Relaxed surfaces of NbScRh4Mg4 (Cmmm)

Miller indices refer to the conventional cell with roughly a = 4.5 Å, b = 16.7 Å, c = 4.5 Å. A slab's termination, or an adsorbate's site, needn't be the most stable one. Unless it was free, the lattice is the bulk crystal's, which may come from another functional.

A (010) slab (4 Mg, 1 Nb, 4 Rh and 1 Sc atoms), relaxed in RPBE:
10
Lattice="4.5415 0 0 0 4.5435 0 0 0 21.2077" pbc="T T F"
Mg 0 0 7.479
Mg 2.271 2.272 7.488
Rh 2.271 0 9.065
Rh 0 2.272 9.065
Nb 0 0 10.604
Sc 2.271 2.272 10.604
Rh 2.271 0 12.142
Rh 0 2.272 12.143
Mg 0 0 13.729
Mg 2.271 2.272 13.72

A (010) slab with CO added as an adsorbate (1 C, 8 Mg, 2 Nb, 1 O, 8 Rh and 2 Sc atoms), relaxed in RPBE with the first 12 atoms held:
22
Lattice="4.5415 4.5435 0 -4.5415 4.5435 0 0 0 21.2077" pbc="T T F"
Mg 0 0 6.229
Mg -2.271 2.272 6.238
Mg 2.271 2.272 6.238
Mg 0 4.544 6.229
Rh 0 2.272 7.815
Rh -2.271 4.544 7.815
Rh 2.271 4.544 7.815
Rh 0 6.815 7.815
Nb 0 0 9.354
Sc -2.271 2.272 9.354
Sc 2.271 2.272 9.354
Nb 0 4.544 9.354
Rh 0.006 6.818 10.824
Rh 0.019 2.28 10.902
Rh 2.273 4.539 10.944
Rh -2.228 4.564 10.978
Mg 2.241 6.778 12.526
Mg -0.022 9.037 12.525
Mg 0.07 4.61 12.567
Mg -2.202 6.875 12.553
C -2.308 4.466 13.01
O -1.598 5.234 13.822

A (010) slab with CO added as an adsorbate (1 C, 8 Mg, 2 Nb, 1 O, 8 Rh and 2 Sc atoms), relaxed in RPBE with the first 12 atoms held:
22
Lattice="4.5415 4.5435 0 -4.5415 4.5435 0 0 0 21.2077" pbc="T T F"
Mg 0 0 6.229
Mg -2.271 2.272 6.238
Mg 2.271 2.272 6.238
Mg 0 4.544 6.229
Rh 0 2.272 7.815
Rh -2.271 4.544 7.815
Rh 2.271 4.544 7.815
Rh 0 6.815 7.815
Nb 0 0 9.354
Sc -2.271 2.272 9.354
Sc 2.271 2.272 9.354
Nb 0 4.544 9.354
Rh 0.01 2.272 10.888
Rh 2.271 4.533 10.888
Rh -2.271 4.554 10.888
Rh -0.01 6.815 10.888
Mg 0 0 12.482
Mg -2.271 2.272 12.46
Mg 2.271 2.271 12.54
Mg 0 4.544 12.482
C -2.271 6.793 14.801
O -2.271 6.778 15.957

A (010) slab with CO added as an adsorbate (1 C, 8 Mg, 2 Nb, 1 O, 8 Rh and 2 Sc atoms), relaxed in RPBE with the first 12 atoms held:
22
Lattice="4.5415 4.5435 0 -4.5415 4.5435 0 0 0 21.2077" pbc="T T F"
Mg 0 0 6.229
Mg -2.271 2.272 6.238
Mg 2.271 2.272 6.238
Mg 0 4.544 6.229
Rh 0 2.272 7.815
Rh -2.271 4.544 7.815
Rh 2.271 4.544 7.815
Rh 0 6.815 7.815
Nb 0 0 9.354
Sc -2.271 2.272 9.354
Sc 2.271 2.272 9.354
Nb 0 4.544 9.354
Rh 0.009 2.244 10.87
Rh 2.271 4.541 10.925
Rh -0.009 6.788 10.87
Rh -2.271 4.576 11.029
Mg 0.083 4.496 12.492
Mg 4.459 4.496 12.492
Mg 2.271 2.324 12.566
Mg 2.271 6.764 12.567
C -2.271 4.374 13.076
O -2.271 5.314 13.963
